Relaxed structures from a DFT study of a free-standing 1.05 nm thick (110) film of RuAl (Pm-3m); 5 atomic layers, with 7.9 F atoms/nm² adsorbed in an ordered layer on the top face

They can include metastable forms, forms that only their symmetry keeps from distorting, and reference structures, such as a clean host or a free molecule. Many lattices were held, and may come from another functional.

A film (5 Al, 1 F and 5 Ru atoms), relaxed in PBEsol:
11
Lattice="2.983 0 0 0 4.2186 0 0 0 23.4" pbc="T T F"
Ru 0.01 0.007 7.499
Al 1.502 2.117 7.476
Al 1.502 0.008 9.583
Ru 0.01 2.117 9.577
Ru 0.008 0.006 11.672
Al 1.499 2.116 11.667
Al 1.496 0.004 13.78
Ru 0.005 2.114 13.765
Al 1.493 2.108 15.798
Ru 2.982 0 15.949
F 2.971 4.195 17.847

A film (5 Al, 1 F and 5 Ru atoms), relaxed in PBEsol:
11
Lattice="2.983 0 0 0 4.2186 0 0 0 23.4" pbc="T T F"
Al 1.502 2.115 7.43
Ru 0.01 0.006 7.461
Ru 0.009 2.117 9.527
Al 1.5 0.008 9.554
Ru 0.006 0.005 11.647
Al 1.497 2.116 11.612
Al 1.495 0.001 13.723
Ru 0.003 2.112 13.729
Al 1.493 2.109 15.692
Ru 2.981 0.002 16.037
F 1.49 4.2 17.522

A film (5 Al, 1 F and 5 Ru atoms), relaxed in PBEsol:
11
Lattice="2.983 0 0 0 4.2186 0 0 0 23.4" pbc="T T F"
Al 1.522 2.053 7.514
Ru 0.03 4.163 7.491
Al 1.522 4.149 9.548
Ru 0.03 2.038 9.635
Ru 0.03 4.155 11.637
Al 1.522 2.043 11.749
Al 1.522 4.135 13.649
Ru 0.03 2.038 13.931
Ru 0.03 4.143 15.668
Al 1.522 2.051 16.115
F 0.03 1.754 17.353

A film (5 Al, 1 F and 5 Ru atoms), relaxed in r2SCAN:
11
Lattice="2.983 0 0 0 4.2186 0 0 0 23.4" pbc="T T F"
Al 1.522 2.041 7.538
Ru 0.03 4.151 7.476
Ru 0.03 2.026 9.639
Al 1.522 4.137 9.551
Ru 0.03 4.136 11.655
Al 1.522 2.025 11.754
Al 1.522 4.112 13.698
Ru 0.03 2.017 13.903
Ru 0.03 4.16 15.735
Al 1.522 2.071 16.042
F 0.03 1.846 17.297

A film (5 Al, 1 F and 5 Ru atoms, net moment 1.2 μB), relaxed in r2SCAN:
11
Lattice="2.983 0 0 0 4.2186 0 0 0 23.4" pbc="T T F"
Al 1.522 2.034 7.527
Ru 0.03 4.144 7.473
Ru 0.03 2.025 9.624
Al 1.522 4.136 9.56
Al 1.522 2.027 11.745
Ru 0.03 4.138 11.66
Al 1.522 4.119 13.696
Ru 0.03 2.022 13.908
Ru 0.03 4.155 15.737
Al 1.522 2.063 16.052
F 0.03 1.859 17.309
